Relaxed point defects in Zr2AlC (P63/mmc)

Each is one defect in a periodic cell, named by the atoms that it adds and removes. Nearby atoms may have rearranged, and its site needn't be the most stable one. Unless it was free, the lattice is the bulk crystal's, which may come from another functional.

Be in place of one C atom (Al18BeC17Zr36), relaxed in r2SCAN:
72
Lattice="-9.9555 0 0 4.9778 -8.6218 0 0 0 14.5832" pbc="T T T"
Be -4.974 -8.62 0.001
C -1.637 -8.62 0.001
C 1.644 -8.62 0.002
C -6.643 -5.73 0.001
C -3.306 -5.73 0.001
C -8.283 -2.888 0.001
C -4.974 -2.872 0.018
C -1.665 -2.888 0.002
Zr 0.004 -7.658 1.259
Zr -3.226 -7.61 1.321
Zr 3.234 -7.611 1.322
Zr -4.974 -4.798 1.264
Zr -1.652 -4.79 1.259
Zr 1.66 -4.79 1.259
Zr 0.004 -2.016 1.322
Zr -6.642 -1.909 1.264
Zr -3.306 -1.909 1.264
Al -6.641 -3.835 3.641
Al -3.308 -3.835 3.641
Al -4.975 -0.948 3.641
Al -4.973 -6.689 3.661
Al -1.633 -6.691 3.666
Al 1.639 -6.687 3.666
Al 0.006 -3.859 3.666
Al -8.279 -0.962 3.661
Al -1.67 -0.964 3.661
Zr -3.314 -7.661 6.024
Zr 0.003 -7.663 6.031
Zr 3.321 -7.661 6.023
Zr -4.975 -4.788 6.032
Zr -1.657 -4.787 6.031
Zr 1.664 -4.787 6.032
Zr -6.633 -1.914 6.032
Zr -3.316 -1.914 6.031
Zr 0.004 -1.915 6.023
C -4.974 -8.62 7.292
C -1.658 -8.62 7.293
C 1.665 -8.62 7.292
C -6.633 -5.748 7.293
C -3.316 -5.748 7.293
C 0.003 -5.746 7.295
C -8.294 -2.87 7.293
C -4.975 -2.872 7.291
C -1.655 -2.87 7.292
Zr -4.974 -6.703 8.562
Zr -1.656 -6.704 8.554
Zr 1.662 -6.704 8.554
Zr -6.635 -3.831 8.555
Zr -3.314 -3.83 8.555
Zr 0.003 -3.83 8.554
Zr -8.292 -0.956 8.562
Zr -4.974 -0.955 8.555
Zr -1.657 -0.956 8.561
Al -3.303 -7.655 10.925
Al 0.004 -7.67 10.944
Al 3.307 -7.656 10.925
Al -4.973 -4.761 10.919
Al -1.662 -4.784 10.944
Al 1.669 -4.784 10.944
Al -6.609 -1.927 10.919
Al -3.336 -1.926 10.92
Al 0.002 -1.93 10.925
Zr -1.664 -6.709 13.321
Zr 1.671 -6.709 13.322
Zr -4.974 -6.602 13.264
Zr -6.631 -3.828 13.327
Zr -3.317 -3.828 13.327
Zr 0.004 -3.82 13.322
Zr -8.204 -1.007 13.264
Zr -4.974 -0.959 13.327
Zr -1.744 -1.007 13.264
C 0.004 -5.746 14.568
